Relaxed point defects in Ca3Nb4O12F2 (R-3m)

Each is one defect in a periodic cell, named by the atoms that it adds and removes. Nearby atoms may have rearranged, and its site needn't be the most stable one. Unless it was free, the lattice is the bulk crystal's, which may come from another functional.

O in place of one Nb atom (Ca12F8Nb15O49, charge -5), loosely relaxed in r2SCAN:
84
Lattice="0 8.5733 5.9368 7.4247 -4.2867 5.9368 7.4247 4.2867 -5.9368" pbc="T T T"
F 7.449 4.192 -3.466
Nb 11.082 2.196 -2.941
Ca 5.492 5.101 -2.875
Ca 7.271 2.082 -2.752
O 7.278 6.745 -2.032
O 9.392 2.399 -1.882
O 5.193 2.931 -1.868
O 3.508 1.911 -0.579
O 8.778 4.955 -0.628
O 5.976 5.026 -0.432
O 7.297 2.571 -0.342
Nb 9.216 3.177 -0.066
Nb 7.244 6.371 -0.061
Nb 13.086 3.001 0.025
Nb 11.043 -0.068 0.093
O 2.399 1.328 0.129
O 11.094 3.543 0.052
Nb 5.404 2.899 0.184
O 8.793 7.721 0.224
Nb 5.735 9.773 0.168
O 9.735 1.211 0.623
O 12.612 1.257 0.626
O 6.02 7.7 0.552
O 3.633 3.925 0.796
O 7.518 10.07 0.757
O 5.312 1.377 1.119
O 1.173 3.184 1.725
O 7.712 5.931 1.841
O 9.991 9.677 1.774
O 11.301 -0.676 1.902
O 8.887 3.354 1.902
O 13.208 3.587 1.921
O 5.991 3.751 1.92
O 5.247 9.872 2.065
F 3.744 6.378 2.306
O 3.428 -0.322 2.481
F 7.301 0.087 2.508
F 11.259 6.361 2.471
Ca 9.317 7.489 2.57
Ca 1.773 1.213 2.944
Nb 0.036 4.211 2.928
Ca 7.469 -2.05 2.952
Ca 9.132 1.184 2.995
Nb 7.486 4.314 2.97
Ca 5.495 7.575 2.97
Ca 3.983 4.363 3.089
Nb 3.638 10.498 3.223
Ca 5.339 0.842 3.282
Ca 11.35 4.297 3.335
F 7.522 8.452 3.411
F 11.123 2.083 3.525
F 3.64 2.263 3.636
O 3.589 8.702 3.593
O 9.527 -1.076 3.8
O 1.662 4.736 3.813
O 5.309 -1.408 3.989
O 7.345 2.622 4.026
O 9.065 5.002 3.997
O 6.116 5.297 3.992
O 11.337 9.066 4.111
O 13.54 4.973 4.183
O 1.78 7.007 5.086
O 7.454 -1.631 5.414
O 3.852 5.036 5.364
O 9.832 7.179 5.38
O 5.337 7.508 5.358
O 8.79 0.862 5.484
O 12.673 7.203 5.457
O 5.984 0.783 5.577
O 11.232 4.81 5.644
Nb 9.43 -0.902 5.811
Nb 1.964 5.348 5.799
Nb 5.627 5.83 5.904
Nb 7.196 2.211 5.987
Nb 9.362 5.272 5.972
O 7.521 5.975 6.35
O 8.797 3.464 6.393
O 6.002 3.561 6.439
O 5.222 5.755 7.829
O 7.401 1.692 7.931
O 9.601 5.694 7.86
Ca 9.266 3.154 8.781
Ca 5.512 3.47 8.896
F 7.447 4.361 9.303

Nb in place of one F atom (Ca12F7Nb17O48, charge +4), loosely relaxed in r2SCAN:
84
Lattice="0 8.5733 5.9368 7.4247 -4.2867 5.9368 7.4247 4.2867 -5.9368" pbc="T T T"
Nb 7.175 4.084 -5.488
Ca 9.23 5.335 -2.933
Ca 7.396 2.053 -2.774
Ca 5.507 5.3 -2.757
O 9.542 2.968 -1.983
O 7.378 6.762 -1.993
O 5.258 2.997 -1.919
O 7.406 2.598 -0.363
O 5.982 5.044 -0.361
O 8.843 5.066 -0.434
Nb 9.235 3.178 -0.06
Nb 7.351 6.289 -0.044
Nb 5.591 9.595 0.034
Nb 5.47 2.978 0.059
Nb 12.988 3.216 0.117
Nb 9.389 9.532 0.097
O 9.852 1.314 0.418
O 3.609 3.515 0.387
O 8.735 7.803 0.425
O 1.339 0.798 0.542
O 13.065 1.168 0.546
O 11.139 3.597 0.498
O 6.113 7.81 0.468
O 5.051 1.224 0.573
O 7.507 10.643 0.611
O 1.4 3.359 1.809
O 3.462 -0.393 1.885
O 11.26 -0.389 1.925
O 8.865 3.373 1.93
O 7.468 5.954 1.925
O 5.902 3.469 1.95
O 13.33 3.546 1.987
O 9.749 9.749 2
O 5.191 9.784 2.029
F 7.359 0.128 2.402
F 11.226 6.424 2.465
F 3.735 6.467 2.451
Ca 3.625 4.266 2.769
Ca 9.29 7.425 2.828
Nb 11.171 -2.08 2.918
Ca 9.277 1.119 2.866
Nb 7.429 4.235 2.925
Ca 11.114 4.257 2.883
Ca 5.703 7.369 2.873
Nb 3.77 -2.059 2.986
Nb 0.125 4.243 3.002
Ca 5.53 1.121 3.114
Ca 13.084 7.417 3.055
F 3.624 2.182 3.494
F 7.486 8.479 3.539
F 11.103 2.16 3.56
O 9.633 -1.1 3.85
O 1.583 4.923 4.025
O 8.956 5.101 3.965
O 6.016 5.168 4.022
O 11.425 9.139 4.04
O 4.97 -1.06 4.09
O 7.356 2.631 4.08
O 13.591 5.188 4.116
O 3.401 9.426 4.305
O 7.356 -1.505 5.223
O 2.303 7.138 5.275
O 5.061 7.298 5.303
O 9.901 7.234 5.393
O 8.826 0.884 5.527
O 11.242 4.917 5.478
O 6.033 0.825 5.644
O 3.78 4.844 5.628
O 12.808 7.356 5.555
Nb 9.139 -0.914 5.737
Nb 9.284 5.277 5.88
Nb 5.651 5.42 5.912
Nb 3.644 8.377 5.885
Nb 11.122 8.53 5.885
Nb 7.312 2.202 6.022
O 7.511 5.982 6.324
O 8.857 3.5 6.38
O 6.07 3.599 6.55
O 9.767 5.598 7.822
O 5.251 5.967 7.791
O 7.52 1.707 7.927
Ca 7.522 6.543 8.735
Ca 9.304 3.282 8.816
F 7.447 4.397 9.396

Nb in place of one F atom (Ca12F7Nb17O48, charge +5, atomic moments summing to 0.9 μB), loosely relaxed in r2SCAN:
84
Lattice="0 8.5733 5.9368 7.4247 -4.2867 5.9368 7.4247 4.2867 -5.9368" pbc="T T T"
O 7.53 4.246 -3.976
Ca 5.637 5.266 -2.91
Ca 7.623 2.134 -2.773
Ca 9.334 5.334 -2.712
O 5.363 2.881 -2.006
O 9.734 3.066 -1.89
O 7.655 6.921 -1.916
O 6.091 5.026 -0.55
O 7.558 2.62 -0.382
O 8.932 5.113 -0.356
Nb 5.735 2.995 -0.04
Nb 7.4 6.286 -0.048
Nb 9.504 3.264 0.057
Nb 9.217 9.523 0.09
O 13.102 0.99 0.246
Nb 7.264 12.379 0.166
O 3.741 3.54 0.305
O 9.925 1.322 0.44
O 6.099 7.76 0.391
O 5.149 1.229 0.53
O 11.344 3.566 0.483
O 8.809 7.805 0.537
O 7.341 10.424 0.58
O 5.976 3.536 1.83
O 1.542 3.65 1.797
O 11.397 -0.43 1.879
O 3.549 -0.282 1.942
O 7.433 5.994 1.906
O 4.931 9.661 1.911
O 13.524 3.286 1.951
O 8.962 3.434 1.982
O 9.67 10.012 1.95
F 7.39 0.086 2.396
F 11.115 6.352 2.415
F 3.652 6.534 2.477
Ca 3.813 4.312 2.64
Ca 9.297 1.16 2.803
Ca 5.664 7.431 2.788
Nb 11.175 -2.075 2.935
Ca 7.495 -2.037 2.929
Ca 11.286 4.197 2.93
Nb 0.116 4.288 2.927
Nb 7.47 4.286 2.944
Ca 12.955 7.396 2.91
Nb 3.783 -2.092 2.966
Ca 9.258 7.388 2.984
Ca 5.543 1.069 3.051
F 11.212 2.065 3.437
F 3.721 2.268 3.481
F 7.443 8.549 3.472
O 9.649 -0.938 3.772
O 5.903 5.16 3.929
O 11.283 9.053 3.941
O 5.26 -1.27 4.02
O 7.235 2.659 4.015
O 13.341 5.038 3.965
O 8.789 5.209 4.038
O 1.32 5.345 4.106
O 3.314 9.617 4.465
O 4.924 7.306 5.177
O 8.988 1.124 5.412
O 11.071 4.734 5.411
O 7.76 -1.838 5.504
O 3.616 5.021 5.544
O 10 7.168 5.498
O 12.862 7.237 5.451
O 6.299 0.639 5.569
Nb 9.357 -0.657 5.674
O 1.78 7.791 5.674
Nb 12.818 5.169 5.841
Nb 5.531 5.372 5.809
Nb 5.821 -1.243 5.95
Nb 7.312 2.224 5.947
Nb 3.779 8.512 5.948
Nb 11.204 8.576 5.882
Nb 9.163 5.382 5.999
O 7.378 6.008 6.309
O 5.939 3.562 6.392
O 8.763 3.55 6.456
O 5.165 5.89 7.716
O 7.357 1.778 7.899
O 9.601 5.622 7.935
Ca 9.16 3.225 8.784
F 7.292 4.302 9.823
